Relaxed structures: amorphous SiO2/HfO2 with an oxide layer of 50% Ga and 50% Ge

Each slab has the added oxide between SiO2 below and HfO2 above. Learned potentials melted, quenched and relaxed it. DFT then relaxed only its middle, for up to 12 steps.

A slab (Ga4Ge4Hf24O110Si24), relaxed in r2SCAN:
166
Lattice="10.5 0 0 0 10.5 0 0 0 29" pbc="T T F"
O 8.519 3.264 5.44
O 7.074 5.351 5.369
O 4.987 6.878 5.529
O 9.658 9.838 5.561
O 0.181 1.954 5.709
O 0.359 4.674 5.721
O 10.15 7.222 5.732
O 5.812 2.971 5.807
O 3.707 4.437 5.844
O 2.232 6.563 5.799
O 7.643 7.976 5.81
Si 7.146 3.866 6.038
Si 6.57 6.749 6.02
Si 9.993 3.36 6.132
Si 3.713 6.039 6.192
Si 9.18 8.419 6.237
Si 0.732 6.16 6.301
Si 0.029 0.477 6.36
O 3.584 1.677 6.452
Si 4.358 3.107 6.541
O 1.559 10.446 6.569
Si 2.772 0.63 7.411
O 6.54 6.491 7.608
O 9.819 3.483 7.743
O 7.267 3.893 7.662
O 9.779 0.637 7.805
O 3.912 6.239 7.796
O 0.684 6.24 7.931
O 9.44 8.628 7.856
O 3.672 9.899 8.012
O 4.418 3.445 8.111
O 2.139 1.494 8.639
Si 8.556 4.02 8.617
Si 5.299 6.483 8.62
O 8.817 5.601 8.94
Si 9.726 9.904 8.881
O 5.246 7.985 9.224
Si 10.349 6.083 9.327
Si 4.203 9.203 9.352
Si 4.628 3.892 9.635
O 0.68 9.999 9.575
O 5.37 5.356 9.745
Si 1.357 0.932 9.96
O 8.405 3.17 9.964
O 2.834 8.644 9.961
O 0.257 7.463 10.108
O 8.619 9.831 10.059
O 4.924 10.35 10.232
O 3.169 3.951 10.329
O 0.145 1.894 10.368
O 0.175 4.978 10.515
O 5.642 3.029 10.565
Si 1.758 7.733 10.714
O 2.488 6.324 10.812
Si 9.278 2.385 11.072
O 2.292 0.633 11.249
Si 8.284 10.134 11.647
O 8.362 1.252 11.727
Ge 3.055 4.971 11.797
Si 5.282 10.408 11.813
O 6.741 9.726 12.009
Si 10.493 4.72 12.105
O 1.566 8.601 12.097
Si 5.467 2.958 12.181
O 9.739 3.321 12.299
O 5.232 1.389 12.423
Si 2.455 9.991 12.405
O 4.039 9.613 12.539
O 4.237 3.903 12.67
O 9.307 9.502 12.712
O 1.52 4.6 12.772
O 9.644 5.795 12.958
O 6.733 3.436 13.129
O 3.38 6.239 13.154
O 1.727 10.349 13.773
O 6.379 6.12 14.137
Hf 0.199 9.072 14.095
Ga 4.696 6.783 14.24
O 0.799 7.161 14.506
Ge 6.721 4.408 14.581
O 5.527 8.379 14.6
Hf 2.096 5.534 14.708
Ge 9.637 6.121 14.709
O 5.445 0.603 14.929
O 8.841 7.668 15.018
O 5.101 4.126 15.393
O 8.23 5.076 15.356
Ga 7.102 7.509 15.548
O 0.25 5.008 15.573
Si 5.416 9.659 15.605
O 3.671 6.385 15.748
O 2.47 4.042 15.928
O 0.202 9.827 15.865
Hf 5.419 2.162 16.117
O 7.196 3.091 16.09
O 6.88 9.346 16.334
O 4.135 9.548 16.553
Hf 3.879 4.807 17.134
O 6.616 6.583 17.126
Ga 0.611 4.682 17.423
O 4.004 2.663 17.48
Hf 7.599 4.636 17.46
O 2.391 0.549 17.747
O 6.053 1.168 17.748
Hf 0.592 9.98 17.747
O 9.21 0.46 17.849
O 9.442 5.452 17.83
O 2.14 5.641 17.858
O 5.705 4.39 18.197
O 10.31 8.289 18.222
Hf 7.346 10.077 18.226
Ge 3.751 9.847 18.28
O 0.589 3.088 18.423
O 2.403 8.705 18.628
O 7.89 3.202 18.84
O 5.344 9.055 18.757
Hf 2.391 2.08 19.128
Hf 5.981 7.144 19.12
Hf 9.366 1.93 19.227
Hf 9.349 6.966 19.226
O 7.741 8.37 19.152
Hf 5.542 2.592 19.251
Ga 2.299 6.949 19.274
O 4.121 6.358 19.418
O 4.046 0.705 19.592
O 7.544 5.886 19.648
O 0.641 0.802 19.662
O 7.634 0.802 19.789
O 3.828 3.349 19.798
O 0.635 6.172 19.789
O 2.339 1.946 21.322
O 5.844 1.943 21.322
O 9.342 1.946 21.325
O 2.338 7.197 21.324
O 5.843 7.193 21.319
O 9.345 7.194 21.319
O 2.342 4.667 21.519
O 5.842 4.666 21.512
O 9.343 4.666 21.521
O 2.341 9.918 21.521
O 5.843 9.915 21.515
O 9.341 9.917 21.516
Hf 0.59 0.533 21.808
Hf 4.093 0.53 21.805
Hf 7.592 0.532 21.806
Hf 0.593 5.782 21.808
Hf 4.092 5.781 21.803
Hf 7.593 5.78 21.802
Hf 2.342 3.194 22.908
Hf 5.842 3.195 22.905
Hf 9.341 3.195 22.912
Hf 2.341 8.445 22.909
Hf 5.843 8.443 22.905
Hf 9.341 8.444 22.905
O 0.592 1.9 23.283
O 4.091 1.898 23.277
O 7.592 1.9 23.282
O 0.592 4.343 23.335
O 4.093 4.34 23.33
O 7.588 4.343 23.332
O 0.59 7.15 23.282
O 4.094 7.147 23.278
O 7.593 7.149 23.275
O 0.589 9.592 23.333
O 4.093 9.589 23.332
O 7.591 9.591 23.332

A slab (Ga4Ge4Hf24O110Si24), relaxed in r2SCAN:
166
Lattice="10.5 0 0 0 10.5 0 0 0 29" pbc="T T F"
O 1.726 0.815 5.327
O 8.563 4.352 5.381
O 9.904 9.843 5.448
O 4.494 1.259 5.526
O 8.873 7.211 5.46
O 7.326 1.817 5.651
O 9.898 2.016 5.685
O 2.766 3.223 5.708
O 5.592 3.574 5.932
Si 0.227 0.651 5.989
Si 2.967 1.622 6.019
Si 8.208 5.837 6.037
O 6.58 5.995 5.989
Si 8.563 2.838 6.066
Si 5.797 2.002 6.194
O 1.761 5.754 6.213
Si 9.53 8.482 6.276
Si 2.728 4.519 6.662
Si 5.654 4.928 6.798
O 0.451 7.987 6.83
O 4.114 5.325 6.923
Si 1.43 6.865 7.364
O 8.553 8.902 7.489
O 0.432 0.506 7.605
O 2.876 1.287 7.613
O 8.64 5.703 7.607
O 8.455 3.114 7.68
O 5.712 1.647 7.765
O 2.737 7.598 7.994
O 2.188 3.916 8.077
O 6.353 4.644 8.244
Si 7.969 4.474 8.454
Si 1.719 0.686 8.588
O 0.811 6.047 8.616
O 6.681 10.021 8.907
Si 8.082 9.222 8.986
Si 5.945 0.93 9.171
O 2.188 9.787 9.223
Si 1.631 4.82 9.285
Si 2.791 8.326 9.441
O 7.951 7.83 9.815
O 1.403 1.593 9.89
O 9.075 10.182 9.872
O 8.361 4.501 9.993
O 4.327 8.26 9.98
O 4.612 0.624 10.057
O 6.837 1.934 10.076
O 2.889 5.318 10.2
O 0.58 4.138 10.275
O 1.907 7.64 10.647
Si 2.533 6.345 11.434
Si 7.83 7.693 11.431
Si 1.396 1.362 11.508
Si 9.191 10.353 11.495
Si 8.289 4.636 11.599
Si 4.746 8.105 11.552
Si 4.367 0.526 11.675
Si 6.935 1.995 11.696
O 6.292 7.88 11.814
O 0.195 0.321 11.863
Si 0.65 4.178 11.895
O 8.138 6.202 11.948
O 2.851 0.897 12.001
O 8.162 0.987 12.09
O 7.197 3.542 12.114
O 8.757 8.877 12.094
O 3.881 6.867 12.165
O 5.53 1.465 12.33
O 1.258 2.759 12.322
O 4.462 9.521 12.278
O 9.631 4.235 12.396
O 1.509 5.49 12.369
O 1.921 8.562 13.75
O 10.201 2.479 14.838
Ga 3.32 8.747 14.914
O 10.151 7.036 15.023
O 4.489 7.386 15.024
Ge 0.675 8.425 14.959
O 6.777 3.242 15.069
O 10.255 9.89 15.158
O 4.136 10.37 15.178
Ga 8.529 2.776 15.327
O 6.904 6.001 15.774
Ga 0.951 3.031 15.949
Ga 8.764 9.998 16.114
O 7.97 1.176 16.204
O 1.594 4.679 16.173
Ge 5.271 6.534 16.256
O 1.928 8.411 16.324
Hf 8.894 6.425 16.418
O 7.96 8.346 16.359
Ge 3.792 0.843 16.529
O 2.247 1.756 16.5
Ge 6.649 4.244 16.497
O 8.618 4.356 16.53
O 4.938 4.869 16.766
O 4.915 1.852 17.408
O 5.402 7.411 17.797
O 0.061 6.575 17.869
O 3.222 10.313 17.931
O 0.412 3.088 17.995
O 8.512 10.108 18.03
Hf 7.07 1.313 18.08
O 6.678 3.358 18.111
Hf 1.605 5.046 18.076
O 5.966 10.114 18.125
O 8.011 6.62 18.267
O 0.739 10.331 18.274
Hf 7.231 8.47 18.389
Hf 1.899 8.581 18.391
O 2.824 6.591 18.505
Hf 1.891 1.629 18.62
O 2.923 3.597 18.714
Hf 4.783 3.168 19.352
O 8.594 1.602 19.456
Hf 4.521 6.883 19.604
Hf 9.771 10.238 19.63
Hf 4.581 10.294 19.614
Hf 9.656 3.311 19.685
Hf 9.52 6.599 19.677
O 3.353 8.659 19.803
O 3.424 1.458 19.894
O 8.595 8.5 19.917
O 5.945 1.485 19.992
O 8.565 4.861 19.983
O 0.628 4.983 19.994
O 5.292 5.037 19.956
O 0.611 8.412 19.988
O 0.566 1.544 20.146
O 5.88 8.422 20.085
O 4.712 3.235 21.729
O 9.962 3.235 21.723
O 4.71 6.737 21.729
O 9.96 6.736 21.724
O 4.709 10.236 21.73
O 9.96 10.234 21.724
O 1.991 3.236 21.922
O 7.239 3.236 21.926
O 1.989 6.735 21.923
O 7.237 6.739 21.927
O 1.988 10.236 21.923
O 7.237 10.237 21.926
Hf 0.877 1.486 22.207
Hf 6.126 1.487 22.215
Hf 0.878 4.984 22.207
Hf 6.128 4.987 22.213
Hf 0.876 8.485 22.207
Hf 6.124 8.487 22.216
Hf 3.463 3.234 23.313
Hf 8.715 3.235 23.311
Hf 3.46 6.734 23.313
Hf 8.713 6.736 23.31
Hf 3.46 10.235 23.314
Hf 8.713 10.235 23.311
O 2.315 1.486 23.736
O 4.757 1.485 23.686
O 7.568 1.487 23.739
O 10.008 1.486 23.678
O 2.317 4.986 23.737
O 4.757 4.985 23.683
O 7.569 4.988 23.738
O 10.009 4.984 23.678
O 2.315 8.485 23.735
O 4.756 8.485 23.688
O 7.568 8.488 23.739
O 10.008 8.486 23.681

A slab (Ga4Ge4Hf24O110Si24), relaxed in r2SCAN:
166
Lattice="10.5 0 0 0 10.5 0 0 0 29" pbc="T T F"
O 9.453 1.031 5.383
O 2.692 1.472 5.395
O 0.976 9.902 5.375
O 3.265 4.152 5.617
O 4.354 6.725 5.641
O 9.105 8.671 5.581
O 3.424 9.337 5.568
O 8.498 3.562 5.764
Si 9.963 10.041 5.894
O 0.69 3.065 6.013
Si 2.359 10.477 5.99
Si 2.338 2.895 6.145
O 5.934 4.643 6.053
O 8.193 6.123 6.108
Si 9.647 2.476 6.178
Si 4.397 5.188 6.256
Si 4.208 8.184 6.388
Si 7.524 4.675 6.492
Si 8.807 7.499 6.714
O 5.645 8.907 6.666
O 9.979 10.101 7.516
O 2.252 0.192 7.622
O 10.143 7.243 7.578
O 9.347 2.107 7.741
O 2.799 2.696 7.702
O 3.351 7.867 7.741
O 3.961 5.355 7.824
O 7.769 8.031 7.821
O 7.481 0.161 7.868
Si 6.704 9.219 7.851
O 7.533 4.379 8.079
Si 9.003 0.622 8.298
Si 2.952 1.328 8.566
Si 3.072 6.487 8.576
O 1.5 6.109 8.71
O 4.458 0.77 8.83
Si 0.015 6.535 9
O 6.039 9.288 9.325
O 9.915 5.075 9.508
Si 6.973 4.01 9.563
O 9.358 0.674 9.864
O 5.449 3.521 9.904
O 2.19 1.509 9.987
O 7.695 2.62 9.96
Si 5.035 10.345 10.036
O 3.616 6.717 10.065
O 10.434 7.538 10.271
O 7.246 5.282 10.546
Si 8.756 1.816 10.848
O 4.017 9.318 10.774
O 1.497 3.919 10.858
Si 10.449 4.39 10.913
O 5.552 0.987 11.068
Si 4.184 7.742 11.157
Si 2.199 2.513 11.273
Si 5.25 2.592 11.266
O 5.759 7.402 11.329
O 9.699 3.021 11.362
Si 7.024 6.471 11.619
O 3.714 2.805 11.687
O 8.322 7.407 11.719
Si 9.928 7.154 11.783
O 10.205 5.548 12.021
O 8.165 0.938 12.055
O 6.1 3.154 12.514
O 3.402 7.462 12.538
O 1.466 1.9 12.581
O 0.094 8.001 12.953
O 6.788 5.903 13.147
O 2.78 10.08 13.307
Ge 8.605 0.666 13.691
O 10.26 0.117 13.758
Ge 1.441 0.614 13.751
Ge 3.364 8.527 13.938
Hf 6.592 4.054 14.201
O 8 2.162 14.423
O 5.018 8.495 14.538
O 7.739 9.835 14.459
Ga 6.086 7.056 14.557
Ga 0.49 7.753 14.696
O 5.317 5.462 15.087
O 2.217 7.988 15.104
O 8.206 4.659 15.333
O 10.312 6.221 15.359
O 7.788 7.35 15.386
O 1.653 0.902 15.463
Si 8.795 6.073 15.833
O 6.187 3.282 16.029
Ge 8.391 9.303 16.014
O 10.08 8.694 16.228
Ga 3.032 1.805 16.267
O 10.139 2.946 16.313
O 3.322 3.543 16.338
Hf 8.193 2.516 16.374
O 9.083 0.474 16.481
O 4.397 0.65 16.618
Ga 4.793 4.569 16.665
O 7.282 9.116 17.438
O 8.851 6.19 17.468
Hf 0.312 0.034 17.655
O 3.832 5.899 17.748
O 6.966 1.489 17.787
O 1.742 1.718 17.835
O 1.605 8.814 17.88
Hf 5.567 10.396 17.904
O 6.137 5.661 17.994
Hf 0.264 3.357 18.064
O 0.979 5.303 18.14
O 4.766 8.42 18.185
Hf 0.123 7.233 18.278
O 8.735 3.693 18.407
Si 5.035 6.817 18.626
O 9.814 1.496 18.83
O 9.719 9.198 18.761
Hf 7.756 5.365 19.214
O 4.12 0.178 19.332
O 3.831 3.524 19.315
Hf 2.701 5.209 19.375
Hf 2.884 8.831 19.428
Hf 2.878 1.812 19.544
Hf 7.928 1.928 19.465
Hf 7.966 8.671 19.459
O 9.119 6.922 19.71
O 6.523 7.15 19.775
O 6.936 10.481 19.846
O 1.582 0.002 19.889
O 1.36 3.441 19.922
O 3.968 6.867 19.914
O 1.433 7.164 19.859
O 6.85 3.588 19.964
O 2.612 1.788 21.548
O 7.863 1.787 21.55
O 2.612 5.282 21.546
O 2.611 8.787 21.544
O 7.86 8.785 21.549
O 7.861 5.284 21.551
O 0.084 1.79 21.744
O 5.334 1.783 21.738
O 0.083 5.286 21.742
O 5.334 5.28 21.743
O 0.083 8.787 21.744
O 5.333 8.781 21.74
Hf 1.199 0.038 22.03
Hf 6.449 0.033 22.031
Hf 1.202 3.538 22.032
Hf 6.452 3.532 22.031
Hf 1.197 7.036 22.028
Hf 6.448 7.032 22.032
Hf 3.866 1.781 23.132
Hf 9.115 1.787 23.135
Hf 3.863 5.279 23.132
Hf 9.114 5.284 23.135
Hf 3.861 8.781 23.129
Hf 9.111 8.785 23.134
O 2.568 0.033 23.503
O 7.818 0.036 23.506
O 2.571 3.536 23.508
O 7.82 3.535 23.508
O 2.567 7.037 23.499
O 7.816 7.038 23.506
O 5.01 0.032 23.553
O 10.26 0.037 23.556
O 5.013 3.528 23.557
O 10.263 3.538 23.561
O 5.008 7.03 23.555
O 10.259 7.034 23.557

A slab (Ga4Ge4Hf24O110Si24), relaxed in r2SCAN:
166
Lattice="10.5 0 0 0 10.5 0 0 0 29" pbc="T T F"
O 9.097 1.572 5.302
O 8.231 4.339 5.39
O 7.171 6.848 5.392
O 8.261 9.441 5.448
O 0.413 10.182 5.691
Si 9.341 0.075 5.953
O 3.192 10.084 6.043
Si 8.939 3.014 6.094
O 5.529 4.785 6.062
Si 7.1 5.345 6.072
Si 7.196 8.347 6.08
O 5.653 8.899 6.098
O 5.599 0.946 6.276
O 2.897 3.779 6.515
O 10.487 3.394 6.605
Si 4.717 10.113 6.663
Si 1.708 10.411 6.675
O 1.726 1.472 7.113
O 7.702 2.66 7.117
Si 4.393 4.19 7.121
Si 1.526 3.075 7.179
Si 6.295 1.896 7.414
O 9.164 0.213 7.571
O 7.541 5.536 7.632
O 7.702 8.119 7.609
O 5.116 2.912 7.817
O 1.435 9.415 7.931
O 4.487 10.1 8.272
O 4.138 5.215 8.354
O 6.744 0.899 8.606
Si 7.386 6.855 8.576
O 1.603 3.578 8.712
Si 8.28 0.438 8.891
O 5.848 6.997 9.075
Si 4.727 5.972 9.645
Si 1.645 9.46 9.552
O 8.977 1.67 9.677
O 8.504 6.725 9.704
Si 4.419 10.422 9.857
O 8.094 9.771 10.034
O 1.16 8.046 10.141
O 0.854 0.183 10.244
O 4.086 1.479 10.208
Si 1.284 4.025 10.193
O 3.117 9.551 10.207
O 1.085 5.602 10.272
O 3.512 6.782 10.333
O 10.481 3.402 10.835
O 5.33 4.97 10.767
Si 1.973 6.82 10.759
O 5.606 9.905 10.793
O 2.66 3.689 10.954
Si 9.36 2.28 11.111
Si 8.454 6.986 11.305
Si 7.061 9.409 11.271
Si 3.405 2.326 11.416
O 7.051 7.8 11.516
O 8.074 2.974 11.789
O 9.613 7.928 11.83
Si 0.979 0.518 11.862
O 8.512 5.561 12.008
O 10.058 1.245 12.145
O 2.274 1.457 12.147
Si 5.048 4.498 12.306
O 4.541 2.955 12.378
O 1.88 6.863 12.449
O 7.416 10.047 12.724
Si 7.949 4.267 12.761
O 1.242 9.756 12.78
O 4.044 5.553 13.014
Ga 0.427 8.205 12.958
O 6.405 4.53 13.144
Si 2.876 6.374 13.733
O 8.744 4.052 14.114
O 3.368 7.748 14.416
Ge 7.691 9.519 14.379
O 8.312 7.851 14.557
O 0.548 7.683 14.651
O 2.222 5.412 14.872
O 8.893 0.071 15.047
O 2.995 2.767 15.41
O 6.299 9.512 15.386
Ge 9.641 7.452 15.613
O 3.938 10.165 15.772
Ge 3.019 8.66 15.865
Hf 8.607 4.244 16.035
Ge 2.792 4.326 16.111
O 10.004 5.812 16.148
O 9.949 2.602 16.241
Ga 3.267 1.253 16.322
O 1.521 9.384 16.326
Ga 8.584 1.236 16.381
O 7.193 5.601 16.52
O 7.372 2.687 16.729
O 4.118 4.844 17.123
O 4.047 7.92 17.159
Hf 5.65 9.708 17.225
O 9.632 8.031 17.328
O 4.794 1.248 17.504
O 7.349 0.286 17.649
O 1.666 4.295 17.555
O 2.019 1.155 17.727
Hf 5.744 6.072 17.783
O 9.884 0.698 17.86
O 6.573 7.973 17.883
O 9.569 4.308 18.035
Ga 5.974 2.528 18.111
Hf 0.285 2.564 18.137
Hf 0.536 9.514 18.082
Hf 0.24 6.076 18.183
O 1.562 7.647 18.223
O 6.282 4.282 18.526
O 4.249 9.726 19.044
Hf 3.066 4.443 19.328
Hf 8.037 7.924 19.335
Hf 3.203 8.013 19.293
Hf 8.356 0.636 19.418
Hf 3.229 1.016 19.382
O 4.2 2.771 19.4
Hf 8.1 4.296 19.433
O 4.129 6.209 19.358
O 9.308 6.266 19.477
O 9.505 9.366 19.53
O 9.395 2.477 19.595
O 6.941 2.294 19.746
O 1.767 9.712 19.731
O 1.671 2.624 19.786
O 1.484 5.689 19.801
O 6.872 6.183 19.772
O 6.958 9.603 19.915
O 2.804 0.811 21.453
O 8.056 0.819 21.46
O 2.806 4.315 21.454
O 8.056 4.309 21.459
O 2.805 7.813 21.458
O 8.055 7.813 21.459
O 0.276 0.813 21.648
O 5.528 0.815 21.649
O 0.278 4.315 21.651
O 5.528 4.313 21.652
O 0.276 7.814 21.652
O 5.529 7.813 21.653
Hf 1.392 2.564 21.935
Hf 6.645 2.564 21.945
Hf 1.393 6.065 21.94
Hf 6.642 6.062 21.942
Hf 1.393 9.564 21.939
Hf 6.642 9.565 21.94
Hf 4.056 0.812 23.038
Hf 9.308 0.813 23.043
Hf 4.056 4.311 23.041
Hf 9.308 4.312 23.044
Hf 4.057 7.812 23.042
Hf 9.307 7.813 23.043
O 2.762 2.564 23.408
O 8.013 2.567 23.422
O 2.762 6.064 23.415
O 8.013 6.065 23.415
O 2.762 9.568 23.413
O 8.012 9.567 23.413
O 5.203 2.561 23.467
O 10.456 2.562 23.464
O 5.204 6.062 23.467
O 10.454 6.063 23.466
O 5.203 9.563 23.464
O 10.454 9.564 23.466

A slab (Ga4Ge4Hf24O110Si24), relaxed in r2SCAN:
166
Lattice="10.5 0 0 0 10.5 0 0 0 29" pbc="T T F"
O 8.244 7.063 5.247
O 8.393 4.509 5.257
O 7.973 9.884 5.332
O 0.347 5.81 5.468
O 7.394 2.097 5.599
O 5.726 4.216 5.732
O 3.001 4.612 5.761
Si 9.213 5.822 5.784
O 9.852 1.128 5.936
Si 7.237 3.66 6.036
Si 8.248 0.815 6.108
Si 8.273 8.459 6.089
O 0.649 3.451 6.179
Si 1.443 4.853 6.272
O 4.195 2.248 6.369
Si 4.308 3.884 6.456
O 9.821 8.393 6.525
Si 0.405 1.994 6.816
O 1.873 1.411 7.066
O 1.326 9.439 7.336
O 9.158 5.789 7.41
Si 3.43 1.327 7.456
O 7.431 8.527 7.504
O 7.485 3.846 7.649
O 3.8 10.243 7.561
O 7.784 0.582 7.662
O 1.698 5.361 7.802
Si 0.031 8.687 7.928
O 4.382 4.26 8.059
O 3.086 7.684 8.123
O 10.147 2.132 8.211
Si 2.68 9.255 8.183
Si 8.338 4.94 8.507
Si 7.905 9.722 8.543
Si 1.965 6.646 8.742
O 0.535 7.417 8.799
O 3.798 1.893 8.928
O 9.495 9.501 8.872
Si 4.447 3.318 9.404
O 9.354 4.232 9.511
O 7.478 5.91 9.472
Si 10.242 2.923 9.596
O 2.299 9.48 9.76
O 7.166 9.929 9.952
O 1.196 3.419 10.053
O 5.88 3.217 10.151
O 2.162 6.027 10.223
O 9.627 1.856 10.647
O 3.608 3.947 10.612
Si 2.133 4.511 10.818
Si 7.609 5.963 11.103
Ga 7.811 0.492 11.23
Si 1.683 9.405 11.266
O 9.05 6.602 11.523
O 0.323 8.513 11.499
O 1.25 0.439 11.553
O 7.64 4.424 11.649
O 6.337 6.786 11.65
Si 6.49 3.281 11.68
Si 10.354 1.125 11.944
O 6.913 1.783 12.021
O 9.175 0.132 12.333
O 2.84 8.911 12.27
O 1.769 4.538 12.378
Si 9.741 7.735 12.439
O 0.132 2.218 13.047
O 5.592 3.758 12.974
O 8.462 8.477 13.158
Ga 5.648 7.121 13.252
Ge 1.301 3.36 13.579
O 0.153 7.207 13.723
O 3.922 6.678 13.824
Ga 2.739 8.118 13.859
O 6.205 8.675 14.161
O 2.571 2.552 14.415
Si 5.886 4.363 14.443
O 0.135 4.256 14.534
O 6.448 5.916 14.461
Si 7.861 8.711 14.691
O 1.49 8.903 14.986
O 5.512 1.285 15.181
O 4.444 4.322 15.228
O 9.43 9.645 15.239
O 7.151 3.789 15.342
O 8.606 7.306 15.33
Ge 10.418 8.074 15.283
O 3.805 8.357 15.543
O 1.968 5.889 15.793
Hf 5.269 9.792 15.849
Hf 3.815 2.28 15.957
Hf 3.889 6.288 16.041
O 3.382 0.224 16.077
Ge 0.715 4.731 16.069
O 7.259 9.414 16.084
Ga 6.867 2.114 16.232
O 8.549 1.46 16.362
Hf 7.685 5.818 16.437
Si 9.377 0.125 16.653
O 1.512 3.361 16.827
O 0.502 0.419 16.934
O 9.761 5.156 16.961
O 5.726 5.824 16.96
O 0.309 8.051 17.043
Hf 2.237 9.235 16.957
O 5.472 2.937 17.191
O 5.34 8.377 17.575
O 6.006 0.368 17.659
O 2.936 7.429 17.66
O 8.09 7.265 17.883
O 3.243 1.84 17.961
O 8.843 9.862 18.023
Hf 1.214 1.968 18.136
O 7.609 4.559 18.221
O 3.603 4.764 18.303
Hf 6.991 9.037 18.443
Hf 5.609 4.511 18.591
O 10.007 2.702 18.733
O 3.262 9.815 18.738
Hf 9.763 8.049 18.909
Hf 4.704 0.957 19.035
Hf 9.402 4.504 18.988
Hf 4.093 7.943 19.214
O 0.523 9.721 19.377
O 10.448 6.18 19.516
O 5.507 2.768 19.666
O 5.52 6.433 19.652
O 1.87 3.142 19.825
Ge 2.797 4.706 19.859
O 5.634 9.718 19.903
O 2.588 6.47 20.191
O 7.862 8.189 20.254
O 9.431 4.129 21.022
O 10.04 8.139 21.011
O 4.283 4.584 21.182
O 4.301 1.204 21.341
O 6.914 1.202 21.291
O 9.621 1.306 21.319
O 6.812 4.649 21.3
O 4.351 8.054 21.306
Hf 0.208 10.114 21.256
O 1.529 4.676 21.524
Hf 0.86 6.673 21.507
Hf 5.791 2.93 21.677
Hf 5.897 6.464 21.707
O 1.601 1.018 21.849
Hf 0.459 2.875 21.784
Hf 5.698 10.143 22.02
O 1.623 8.621 22.054
Hf 8.472 7.885 22.379
O 6.496 8.412 22.509
Hf 8.383 4.577 22.703
O 9.776 6.31 22.715
Hf 3.077 4.679 22.827
O 9.211 9.785 22.818
Hf 8.251 1.264 22.855
Hf 3.176 1.4 22.988
Hf 3.317 8.026 22.964
O 4.424 3.001 23.218
O 7.145 3.016 23.185
O 4.502 6.292 23.226
O 7.346 6.251 23.205
O 9.62 2.933 23.337
O 2.048 6.435 23.268
O 1.946 3.009 23.389
O 3.878 9.981 23.412
O 6.635 0.321 23.595
